Relaxed structures: amorphous SiO2/HfO2 with an oxide layer of 50% Na and 50% W

Each slab has the added oxide between SiO2 below and HfO2 above. Learned potentials melted, quenched and relaxed it. DFT then relaxed only its middle, for up to 12 steps.

A slab (Hf24Na4O110Si24W4), relaxed in r2SCAN:
166
Lattice="10.5 0 0 0 10.5 0 0 0 30" pbc="T T F"
O 7.008 1.477 5.494
O 7.602 4.289 5.527
O 7.91 9.407 5.579
O 3.692 1.853 5.694
O 3.615 4.779 5.795
O 8.846 6.849 5.752
O 2.352 7.379 5.87
O 5.194 10.15 5.898
O 0.074 8.82 6.102
Si 6.789 10.482 6.138
O 2.514 9.981 6.196
Si 7.038 2.917 6.264
Si 9.007 8.393 6.305
Si 3.836 0.393 6.448
Si 3.943 3.288 6.449
Si 7.943 5.652 6.399
Si 2.973 6.073 6.617
Si 1.629 8.667 6.59
O 6.534 6.389 6.711
O 5.534 3.272 6.804
O 8.116 2.613 7.43
O 1.665 5.462 7.368
O 4.109 6.675 7.623
O 2.869 3.189 7.678
O 8.678 5.124 7.763
O 6.96 10.434 7.759
O 8.649 8.45 7.903
O 0.127 3.354 7.982
Si 5.672 6.67 8.043
O 3.984 0.674 8.053
Si 1.584 4.051 8.146
O 1.655 8.47 8.216
Si 9.042 3.619 8.278
O 6.181 8.06 8.738
Si 7.398 9.168 8.679
O 5.913 5.393 9.011
Si 3.439 0.738 9.552
O 2.051 10.44 9.746
O 8.849 3.398 9.831
O 1.681 4.321 9.757
Si 1.662 8.879 9.763
O 3.013 2.175 10.07
O 7.766 9.605 10.169
O 4.688 0.249 10.464
O 0.224 8.604 10.477
Si 5.824 5.16 10.643
O 2.809 8.228 10.731
Si 1.873 3.065 10.761
O 0.497 2.239 10.947
O 4.857 3.886 10.891
Si 9.446 2.634 11.114
O 8.504 1.359 11.322
O 7.218 4.807 11.38
O 5.223 6.413 11.511
Si 7.978 10.37 11.574
Si 4.967 0.383 12.052
Si 10.448 8.633 12.09
O 2.519 3.478 12.176
Si 4.145 3.439 12.285
Si 2.889 8.579 12.333
O 6.53 10.476 12.344
O 9.337 3.649 12.357
O 9.175 9.619 12.394
O 4.611 1.891 12.57
O 1.391 9.125 12.738
O 3.985 9.752 12.747
Si 7.936 4.352 12.76
O 10.119 7.215 12.76
Si 4.662 6.3 13.057
O 3.291 7.202 13.082
O 4.438 4.674 13.335
O 7.101 3.215 13.587
O 8.208 5.625 13.695
O 5.586 6.877 14.233
O 0.507 5.229 14.529
W 9.851 6.524 14.55
O 8.396 7.91 14.977
O 5.256 1.795 15.198
O 0.582 7.841 15.291
W 6.643 2.796 15.402
Hf 7.097 6.494 15.548
Na 5.126 9.729 15.455
O 6.242 4.564 15.642
Na 9.589 9.726 15.635
O 8.145 1.722 15.69
O 9.004 5.744 16.051
O 3.415 8.051 16.086
Na 4.223 5.594 16.474
Na 0.006 4.216 16.565
W 1.794 8.046 16.711
O 1.289 9.748 17.025
O 1.406 6.296 17.241
O 6.229 6.771 17.298
O 6.531 10.251 17.278
O 6.612 2.773 17.386
Hf 7.988 1.087 17.691
O 9.435 10.357 18.003
O 9.933 2.469 18.117
O 1.9 8.165 18.775
O 1.844 4.269 18.867
O 9.914 7.899 18.922
O 4.316 1.197 18.992
O 4.759 4.762 18.988
O 9.938 4.775 19.027
O 4.518 8.252 18.957
Hf 0.497 9.791 19.117
Hf 5.684 10.049 19.092
O 1.36 1.273 19.233
Hf 5.732 2.824 19.226
Hf 0.714 6.352 19.208
Hf 5.868 6.713 19.241
W 0.588 2.982 19.404
O 6.959 1.103 19.459
O 6.95 8.632 19.769
O 7.207 3.61 20.161
O 7.563 6.307 20.203
Hf 3.358 4.62 20.532
Hf 8.709 8.108 20.544
Hf 3.268 8.21 20.543
Hf 3.097 1.136 20.615
Hf 8.671 4.709 20.606
O 2.199 6.347 20.564
O 2.083 9.855 20.637
O 2.109 2.951 20.863
O 10.03 3.021 20.905
O 9.899 9.718 20.859
O 4.614 2.917 20.986
O 9.994 6.441 21.045
O 4.683 6.471 20.985
O 4.61 9.945 20.992
O 3.51 1.171 22.665
O 8.76 1.154 22.664
O 3.511 4.665 22.658
O 8.76 4.654 22.659
O 3.51 8.173 22.662
O 8.76 8.157 22.663
O 0.79 1.164 22.86
O 6.04 1.162 22.858
O 0.789 4.662 22.86
O 6.039 4.662 22.854
O 0.788 8.166 22.862
O 6.039 8.165 22.856
Hf 4.924 2.912 23.143
Hf 10.175 2.911 23.146
Hf 4.928 6.413 23.14
Hf 10.178 6.411 23.145
Hf 4.923 9.914 23.147
Hf 10.174 9.914 23.149
Hf 7.509 1.157 24.249
Hf 2.265 4.664 24.247
Hf 7.512 4.657 24.244
Hf 2.262 8.167 24.249
Hf 7.511 8.157 24.247
Hf 2.26 1.167 24.252
O 3.558 2.92 24.62
O 8.805 2.905 24.617
O 3.561 6.417 24.613
O 8.809 6.401 24.617
O 3.556 9.918 24.622
O 8.805 9.902 24.623
O 1.115 2.916 24.677
O 6.363 2.91 24.671
O 1.12 6.416 24.671
O 6.367 6.41 24.668
O 1.113 9.919 24.678
O 6.362 9.91 24.675

A slab (Hf24Na4O110Si24W4), relaxed in r2SCAN:
166
Lattice="10.5 0 0 0 10.5 0 0 0 30" pbc="T T F"
O 0.666 5.363 5.446
O 9.705 2.914 5.528
O 2.442 7.147 5.816
O 4.953 0.424 5.887
O 10.183 0.298 5.955
O 7.594 1.298 5.966
O 0.193 8.203 6.053
O 2.316 9.972 6.053
Si 9.18 1.547 6.305
Si 10.303 4.247 6.262
O 4.221 5.457 6.295
Si 0.956 6.766 6.27
O 5.508 2.968 6.422
O 4.506 8.368 6.515
Si 0.749 9.684 6.518
Si 6.073 1.426 6.569
O 6.653 5.391 6.56
Si 3.874 9.891 6.59
O 9.153 5.271 6.721
Si 3.725 6.947 6.752
Si 5.353 4.503 6.939
O 0.578 3.699 7.583
Si 7.882 5.614 7.565
O 9.308 1.839 7.903
O 0.909 6.389 7.869
O 6.154 0.969 8.135
O 7.91 7.113 8.216
O 0.769 9.697 8.152
O 3.804 10.355 8.154
O 3.369 6.848 8.348
O 5.13 4.514 8.56
Si 10.492 2.656 8.679
O 7.689 4.542 8.786
Na 8.077 0.096 9.123
Si 4.909 0.551 9.104
O 1.204 1.643 9.056
Si 2.011 6.292 9.055
Si 0.868 0.105 9.503
Si 6.322 4.631 9.665
O 2.179 4.834 9.734
O 4.32 1.878 9.806
O 9.925 3.478 9.922
Si 7.652 7.103 9.85
O 7.361 8.62 10.197
O 9.935 0.175 10.255
O 6.376 6.144 10.251
O 1.518 7.256 10.264
O 5.536 10.226 10.345
O 2.049 10.132 10.484
O 8.968 6.575 10.602
O 6.247 3.426 10.729
Si 4.861 2.654 11.132
Si 2.425 4.496 11.313
Si 6.654 9.541 11.364
Si 10.139 3.434 11.523
O 3.838 3.823 11.487
O 7.878 0.094 11.633
O 1.234 3.549 11.865
Si 1.58 7.137 11.895
Si 9.477 0.412 11.99
O 9.68 2.029 12.055
Si 1.88 9.919 12.093
O 2.464 5.826 12.216
Si 9.193 6.251 12.19
O 9.368 4.627 12.27
O 5.001 1.745 12.436
O 0.308 10.001 12.418
O 0.118 6.944 12.548
O 2.337 8.42 12.491
O 6.134 8.771 12.636
O 2.744 0.504 12.857
O 7.976 6.74 13.081
Si 3.912 1.332 13.613
O 9.145 0.409 13.735
Hf 6.792 7.741 14.399
O 4.817 0.215 14.466
Na 1.235 3.133 14.549
O 3.341 2.402 14.593
O 5.377 6.295 14.881
O 7.381 9.676 14.893
O 6.704 2.208 14.969
W 9.688 0.016 15.385
W 6.336 0.591 15.434
Na 7.253 4.464 15.437
O 0.673 0.894 15.582
O 10.084 8.789 15.589
O 8.109 7.092 15.731
O 9.397 3.419 15.752
O 5.677 8.324 16.402
O 8.376 0.762 16.486
Na 2.794 1.467 16.657
W 5.002 6.556 16.696
O 1.251 3.953 16.803
O 3.388 5.709 16.962
O 5.648 0.515 17.083
Hf 9.264 7.656 17.218
O 6.182 5.478 17.343
W 9.953 3.811 17.35
O 9.475 5.562 17.471
O 9.862 9.704 18.013
O 0.003 2.118 18.204
O 8.223 3.128 18.323
Hf 2.552 4.425 18.322
O 3.638 2.808 18.42
O 4.499 7.596 18.385
O 7.655 7.95 18.385
Hf 5.784 9.378 18.454
Hf 8.744 0.903 18.573
O 0.443 7.434 18.668
O 7.188 10.495 19.234
O 0.67 4.359 19.255
O 4.465 10.459 19.418
O 1.779 0.504 19.716
Hf 0.489 9.436 19.726
O 2.692 5.761 19.869
Hf 4.093 1.776 20.112
Hf 7.562 3.918 20.087
O 6.419 5.561 20.066
O 9.792 0.468 20.246
Hf 0.621 2.132 20.195
O 8.997 5.595 20.224
Hf 0.414 6.222 20.221
Hf 7.6 7.131 20.225
Hf 3.889 7.289 20.247
O 5.821 2.845 20.567
O 5.812 8.228 20.581
O 2.224 8.291 20.64
O 2.434 2.914 20.742
O 9.53 8.136 20.703
O 9.29 3.017 20.759
O 0.59 1.707 22.339
O 4.093 1.705 22.334
O 7.591 1.709 22.333
O 0.599 6.958 22.321
O 4.093 6.956 22.331
O 7.592 6.958 22.324
O 0.598 4.232 22.523
O 4.096 4.232 22.524
O 7.596 4.236 22.522
O 0.596 9.487 22.517
O 4.097 9.483 22.53
O 7.594 9.486 22.525
Hf 2.346 3.117 22.817
Hf 5.846 3.119 22.813
Hf 9.345 3.12 22.818
Hf 2.345 8.369 22.809
Hf 5.846 8.37 22.815
Hf 9.345 8.373 22.803
Hf 0.595 0.452 23.919
Hf 4.096 0.455 23.919
Hf 7.596 0.457 23.917
Hf 0.598 5.709 23.907
Hf 4.097 5.703 23.914
Hf 7.597 5.708 23.91
O 2.345 1.749 24.293
O 5.843 1.749 24.288
O 9.339 1.753 24.295
O 2.348 4.559 24.339
O 5.847 4.557 24.338
O 9.347 4.564 24.337
O 2.34 7.001 24.284
O 5.849 6.998 24.287
O 9.347 7.004 24.274
O 2.342 9.807 24.338
O 5.848 9.807 24.346
O 9.348 9.809 24.335

A slab (Hf24Na4O110Si24W4), relaxed in r2SCAN:
166
Lattice="10.5 0 0 0 10.5 0 0 0 30" pbc="T T F"
O 9.567 7.525 5.396
O 6.724 8.22 5.375
O 1.742 6.793 5.852
O 4.538 7.1 5.896
Si 8.147 7.855 6.164
Si 5.357 8.448 6.313
Si 0.199 6.823 6.374
O 7.968 3.675 6.545
O 10.166 5.298 6.624
Si 3.17 6.574 6.624
O 4.016 9.436 6.655
O 6.979 1.038 6.837
O 5.403 3.307 6.825
O 3.407 5.007 6.876
O 8.493 9.266 6.946
O 7.877 6.436 7.009
Si 6.842 2.643 7.172
Si 8.683 5.002 7.23
O 6.141 8.973 7.67
Si 7.304 10.127 7.658
Si 4.506 4.257 7.791
O 0.11 7.643 7.776
O 3.148 7.397 8.029
Si 3.329 9.028 8.103
O 1.824 9.548 8.353
O 5.345 5.358 8.705
O 6.963 2.756 8.782
O 3.683 3.305 8.802
O 8.854 4.557 8.803
Si 0.592 8.653 8.94
O 7.638 0.006 9.184
O 0.852 3.629 9.278
O 9.391 1.949 9.43
O 4.172 9.455 9.419
O 10.077 9.801 9.423
Si 2.32 3.072 9.701
Si 9.73 3.482 9.673
Si 9.045 0.459 9.845
Na 5.87 1.33 10.035
O 2.538 1.454 10.071
Si 5.616 5.835 10.236
O 1.048 7.851 10.27
O 7.097 6.51 10.513
O 4.612 7.083 10.635
Si 4.398 8.67 10.823
O 2.469 3.447 11.334
O 9.466 3.409 11.331
O 5.38 4.618 11.262
O 8.789 0.714 11.424
O 9.216 7.972 11.421
O 5.661 9.443 11.5
Si 2.985 1.9 11.6
Si 0.32 7.849 11.712
Si 7.967 7.004 11.78
O 4.583 2.065 11.879
O 3.218 8.953 11.886
O 7.035 2.71 11.985
Si 8.568 2.221 12.064
Si 5.569 3.373 12.317
O 0.542 6.374 12.357
O 8.52 5.719 12.591
O 2.318 0.869 12.653
O 0.846 9.046 12.704
O 7.09 7.843 12.884
Si 6.257 9.243 12.997
Si 2.302 9.751 12.955
O 6.861 0.196 13.356
O 8.903 1.825 13.645
W 10.074 5.447 13.71
O 5.295 3.833 13.793
O 0.274 3.887 13.812
O 5.286 8.879 14.237
Si 8.026 0.646 14.397
Na 5.816 5.969 14.359
O 2.874 9.647 14.466
O 8.656 9.693 14.792
O 0.517 6.425 14.89
O 8.672 5.231 15.041
Na 3.932 2.576 15.096
Si 4.279 9.602 15.333
Na 10.038 2.655 15.732
O 7.58 1.345 15.789
O 4.82 0.547 15.872
O 1.103 0.903 16.065
O 6.973 6.942 16.321
Hf 8.163 8.824 16.475
O 4.189 8.567 16.577
W 8.038 5.525 16.806
O 1.262 8.581 16.766
O 7.033 4.112 16.94
Hf 0.774 6.683 16.863
O 9.347 7.285 16.91
O 2.175 5.125 16.991
O 9.853 4.862 17.269
Hf 6.32 1.195 17.358
O 3.867 3.006 17.429
O 6.608 9.721 17.416
O 9.535 9.962 17.403
W 1.109 10.318 17.421
O 2.767 10.333 18.007
W 2.978 4.197 18.353
Hf 4.559 9.209 18.401
O 4.963 0.657 18.837
O 0.513 1.138 18.76
O 7.873 1.327 18.781
O 8.088 5.854 18.798
O 4.155 5.461 18.854
O 0.863 6.507 18.921
O 1.118 3.783 19.01
Hf 9.971 5.004 19.323
O 5.745 7.902 19.446
Hf 9.299 10.322 19.401
O 0.49 9.195 19.525
O 3.181 8.279 19.775
O 5.989 3.124 19.887
O 8.144 8.918 19.983
O 3.089 3.237 20.058
Hf 1.03 2.167 20.406
O 9.435 3.433 20.384
Hf 4.404 6.719 20.436
Hf 7.698 7.109 20.395
Hf 4.527 1.822 20.47
Hf 7.656 2.351 20.52
Hf 1.299 7.675 20.457
O 9.633 6.347 20.899
O 2.596 0.951 20.971
O 9.683 0.971 21.004
O 2.561 6.111 21.044
O 6.264 0.899 21.099
O 6.174 5.968 21.062
O 0.899 2.108 22.629
O 4.41 2.11 22.626
O 7.904 2.115 22.626
O 0.907 7.358 22.621
O 4.402 7.36 22.624
O 7.903 7.363 22.621
O 0.905 4.829 22.817
O 4.403 4.831 22.814
O 7.904 4.836 22.821
O 0.902 10.081 22.818
O 4.403 10.082 22.823
O 7.903 10.086 22.817
Hf 2.653 0.695 23.109
Hf 6.153 0.701 23.111
Hf 9.653 0.701 23.11
Hf 2.654 5.947 23.104
Hf 6.153 5.949 23.104
Hf 9.655 5.947 23.104
Hf 0.903 3.362 24.212
Hf 4.404 3.363 24.208
Hf 7.903 3.363 24.213
Hf 0.902 8.608 24.207
Hf 4.402 8.61 24.21
Hf 7.902 8.613 24.206
O 2.655 2.066 24.578
O 6.157 2.068 24.586
O 9.651 2.067 24.587
O 2.654 4.508 24.634
O 6.151 4.511 24.633
O 9.654 4.51 24.636
O 2.653 7.314 24.579
O 6.152 7.317 24.578
O 9.655 7.317 24.575
O 2.65 9.757 24.637
O 6.153 9.759 24.636
O 9.651 9.758 24.634

A slab (Hf24Na4O110Si24W4), relaxed in r2SCAN:
166
Lattice="10.5 0 0 0 10.5 0 0 0 30" pbc="T T F"
O 8.241 4.316 5.448
O 5.349 4.508 5.58
O 0.232 5.026 5.567
O 10.277 2.437 5.969
O 2.716 5.594 5.981
O 0.695 7.567 6.037
Si 9.689 3.949 6.153
O 0.072 10.287 6.216
Si 6.854 4.629 6.262
O 8.18 1.117 6.41
Si 1.188 6.043 6.385
O 2.595 9.152 6.396
Si 3.985 4.705 6.506
O 5.634 1.477 6.629
O 3.477 3.138 6.744
Si 0.996 9.025 6.704
Si 9.772 1.103 6.768
O 6.851 6.189 6.772
O 5.046 8.304 7.209
Si 7.044 1.832 7.324
Si 4.295 1.884 7.442
O 6.988 3.467 7.414
Si 3.743 9.258 7.545
Si 5.669 6.847 7.712
O 3.729 0.395 7.759
O 9.613 4.097 7.78
O 4.532 5.652 7.756
O 0.929 5.877 7.996
O 0.747 9.041 8.315
O 9.845 1.242 8.419
O 7.288 1.22 8.82
O 4.702 2.615 8.826
Si 10.188 5.199 8.819
O 3.22 8.6 8.939
O 8.946 6.193 9.103
O 6.398 7.083 9.137
Si 1.722 8.703 9.547
Si 8.737 1.25 9.598
Si 7.664 6.573 9.998
O 0.395 4.531 10.072
O 1.281 7.334 10.287
O 8.894 2.583 10.486
Si 4.305 2.755 10.457
O 1.723 9.927 10.579
O 8.898 0.015 10.669
O 2.73 3.332 10.77
O 7.223 5.355 10.894
O 8.038 7.795 10.989
O 4.532 1.302 11.151
O 5.383 3.738 11.156
Si 1.353 4.091 11.286
Na 6.343 9.537 11.464
Si 1.263 7.021 11.892
Si 6.555 4.442 12.042
Si 9.157 2.819 12.083
O 1.795 5.477 12.077
O 0.234 3.307 12.227
Si 1.808 9.798 12.205
Si 9.314 10.452 12.28
O 10.234 7.177 12.392
Si 8.696 7.665 12.497
O 2.156 8.222 12.527
O 7.879 3.659 12.607
O 0.307 10.099 12.681
O 2.743 0.428 12.754
Si 4.206 1.143 12.806
O 8.983 1.405 12.867
O 8.456 9.239 12.944
O 5.845 5.187 13.306
O 5.273 10.435 13.284
O 7.918 6.628 13.385
O 4.237 2.491 13.561
Na 3.6 4.592 13.793
O 5.667 7.98 13.92
Si 4.968 9.359 14.518
W 6.444 6.421 14.726
O 3.385 9.509 14.83
O 2.764 6.568 14.852
O 7.253 4.653 15.628
O 5.052 6.347 15.824
O 7.608 7.286 15.789
O 8.871 2.333 15.851
O 3.565 4.198 16.035
O 5.469 9.613 16.037
O 2.38 1.467 16.282
W 3.055 6.63 16.575
Na 8.596 10.497 16.599
Hf 3.482 10.229 16.709
O 4.817 1.579 16.82
W 8.268 3.664 16.758
W 3.414 2.782 17.027
O 9.496 5.083 17.022
O 9.951 8.634 17.042
O 2.534 8.341 17.057
O 1.681 5.712 17.192
Hf 8.94 7.033 17.341
O 7.138 3.024 18.009
Na 5.913 8.567 18.017
O 4.128 6.54 18.195
O 1.925 3.173 18.263
O 1.94 0.029 18.471
O 9.907 0.138 18.528
O 9.733 3.153 18.501
O 7.442 7.055 18.546
O 7.224 10.436 18.491
O 4.434 3.123 18.625
O 4.486 10.276 18.615
Hf 0.633 8.838 18.748
Hf 0.516 4.927 18.817
O 10.449 6.831 18.804
Hf 5.939 1.362 18.86
Hf 0.615 1.611 19.041
O 2.212 5.13 19.965
O 2.445 8.462 19.986
Hf 3.57 6.748 20.104
Hf 8.557 10.362 20.138
Hf 3.233 10.417 20.171
O 7.372 1.66 20.331
Hf 8.5 3.366 20.287
Hf 3.345 3.458 20.266
O 2.167 1.666 20.408
O 7.453 4.952 20.403
Hf 7.044 6.935 20.501
O 10.255 9.023 20.482
O 4.726 1.424 20.61
O 10.173 4.633 20.601
O 5.154 7.935 20.559
O 9.973 1.561 20.681
O 4.658 5.003 20.72
O 7.677 8.712 20.698
O 3.584 3.248 22.308
O 8.834 3.241 22.308
O 3.583 6.743 22.308
O 8.833 6.745 22.308
O 3.582 10.241 22.307
O 8.832 10.244 22.309
O 0.864 3.242 22.504
O 6.112 3.243 22.506
O 0.862 6.739 22.505
O 6.112 6.744 22.503
O 0.86 10.241 22.505
O 6.113 10.244 22.505
Hf 5 1.492 22.789
Hf 10.249 1.493 22.791
Hf 4.998 4.993 22.791
Hf 10.248 4.99 22.791
Hf 4.998 8.494 22.79
Hf 10.247 8.49 22.79
Hf 2.336 3.242 23.894
Hf 7.586 3.242 23.895
Hf 2.336 6.74 23.894
Hf 7.584 6.743 23.893
Hf 2.335 10.241 23.892
Hf 7.586 10.243 23.895
O 1.191 1.492 24.317
O 3.632 1.494 24.259
O 6.44 1.492 24.32
O 8.883 1.496 24.266
O 1.189 4.99 24.321
O 3.632 4.995 24.266
O 6.439 4.994 24.318
O 8.88 4.993 24.263
O 1.191 8.491 24.315
O 3.633 8.492 24.265
O 6.441 8.495 24.317
O 8.883 8.493 24.266

A slab (Hf24Na4O110Si24W4), relaxed in r2SCAN:
166
Lattice="10.5 0 0 0 10.5 0 0 0 30" pbc="T T F"
O 6.974 1.133 5.451
O 4.211 0.313 5.632
O 9.504 0.503 5.641
O 8.792 3.213 5.641
O 1.548 0.157 5.675
Si 8.408 1.641 6.04
O 10.424 8.464 6.169
Si 5.689 0.572 6.302
Si 2.854 0.858 6.347
O 9.564 5.928 6.289
Si 0.152 10.073 6.334
O 3.076 2.492 6.422
Si 8.686 4.574 6.586
O 7.142 5.053 6.568
O 6.045 9.573 6.796
Si 9.586 7.378 7.066
O 4.683 4.481 7.184
O 8.088 7.968 7.165
O 5.433 1.809 7.338
Si 4.251 2.934 7.484
Si 5.97 5.375 7.631
O 8.391 1.663 7.674
O 5.741 6.997 7.71
Si 6.633 8.383 7.709
O 2.651 0.529 7.957
O 0.504 2.255 8.012
O 0.215 10.229 7.97
O 9.149 4.119 8.08
Si 9.465 2.589 8.476
Si 1.196 0.878 8.591
O 10.138 7.206 8.599
Na 0.716 5.118 8.732
O 3.826 2.789 9.023
O 6.43 4.784 9.067
O 6.766 9.087 9.151
Na 4.555 0.765 10.134
O 9.463 2.483 10.076
O 1.811 4.076 10.123
O 0.923 0.77 10.189
Si 10.094 7.402 10.214
Si 3.272 3.651 10.349
Si 5.886 5.363 10.519
O 6.111 6.97 10.498
O 8.662 8.038 10.494
O 3.205 9.505 10.474
O 4.355 4.862 10.619
Si 7.079 8.262 10.598
O 10.206 5.856 10.688
O 0.855 8.29 10.658
Si 10.366 1.639 11.152
O 3.447 2.42 11.452
O 6.761 4.843 11.742
W 2.157 9.121 11.818
O 9.226 0.832 11.984
O 6.868 8.963 12.036
O 0.877 2.287 12.209
Si 10.396 5.581 12.299
O 7.11 2.427 12.453
Si 2.405 1.919 12.619
O 3.115 7.864 12.596
O 2.494 0.282 12.685
O 9.665 4.233 12.784
O 1.384 5.776 12.796
O 9.478 6.815 12.872
Si 6.569 3.86 13.015
Si 8.201 1.425 13.13
O 0.67 8.889 13.16
O 5.036 3.858 13.449
Si 7.21 9.186 13.653
O 7.304 0.288 13.796
Si 10.046 7.962 13.861
O 2.775 2.644 13.989
O 9.053 2.216 14.25
Si 9.095 3.846 14.275
O 7.51 4.32 14.257
Hf 2.334 6.784 14.3
O 8.686 8.746 14.252
Si 3.891 3.678 14.608
O 6.087 8.6 14.597
O 3.253 5.148 14.863
O 0.394 7.198 15.047
O 3.133 8.25 15.282
O 9.875 4.502 15.478
O 4.545 3.016 15.9
Hf 4.801 8.697 16.139
O 4.815 0.031 16.82
Hf 10.309 5.943 16.81
Na 8.505 9.408 16.899
Na 6.08 4.572 17.09
O 5.257 7.172 17.224
O 8.914 7.173 17.19
O 8.946 1.129 17.393
Hf 4.143 1.803 17.519
O 1.642 6.533 17.495
O 2.135 2.076 17.6
O 4.568 3.37 18.626
O 9.96 5.107 18.554
O 7.554 3.205 18.666
O 0.635 10.452 18.673
O 7.011 5.719 18.922
O 3.37 8.341 18.94
O 6.894 0.658 19.005
W 8.419 1.628 18.965
O 7.106 8.306 19.028
O 3.421 0.791 19.195
W 1.551 1.396 19.233
O 10.423 2.406 19.208
O 3.556 5.853 19.199
Hf 5.394 6.947 19.239
W 2.035 6.986 19.244
O 0.187 7.793 19.158
Hf 8.674 6.874 19.266
O 8.96 0.196 20.279
O 1.416 5.615 20.331
Hf 3.888 4.074 20.381
Hf 10.387 4.17 20.371
Hf 7.052 4.238 20.465
Hf 0.087 9.382 20.464
Hf 7.005 9.688 20.504
O 1.955 2.931 20.584
Hf 3.662 9.731 20.561
O 5.377 5.443 20.733
O 1.704 0.271 20.848
O 8.808 5.428 20.768
O 5.324 0.133 20.926
O 8.709 2.848 20.891
O 1.894 8.157 20.902
O 5.265 8.172 20.867
O 8.853 8.204 20.919
O 5.441 2.944 20.987
O 0.091 4.026 22.575
O 3.583 4.026 22.572
O 7.095 4.024 22.575
O 0.09 9.274 22.568
O 3.587 9.273 22.567
O 7.095 9.274 22.569
O 0.088 1.498 22.77
O 3.586 1.497 22.767
O 7.091 1.496 22.765
O 0.087 6.745 22.768
O 3.589 6.746 22.768
O 7.087 6.744 22.764
Hf 1.837 7.86 23.05
Hf 1.837 2.613 23.059
Hf 5.338 2.61 23.051
Hf 8.84 2.614 23.057
Hf 5.339 7.861 23.052
Hf 8.838 7.862 23.05
Hf 0.088 0.022 24.155
Hf 3.587 0.021 24.154
Hf 7.09 0.025 24.154
Hf 0.087 5.275 24.161
Hf 3.587 5.274 24.159
Hf 7.088 5.276 24.158
O 1.84 3.978 24.535
O 5.335 3.979 24.523
O 8.843 3.98 24.534
O 1.84 9.225 24.524
O 5.339 9.229 24.523
O 8.841 9.228 24.525
O 1.837 1.168 24.585
O 5.339 1.169 24.577
O 8.837 1.171 24.584
O 1.836 6.422 24.582
O 5.339 6.422 24.585
O 8.834 6.423 24.582
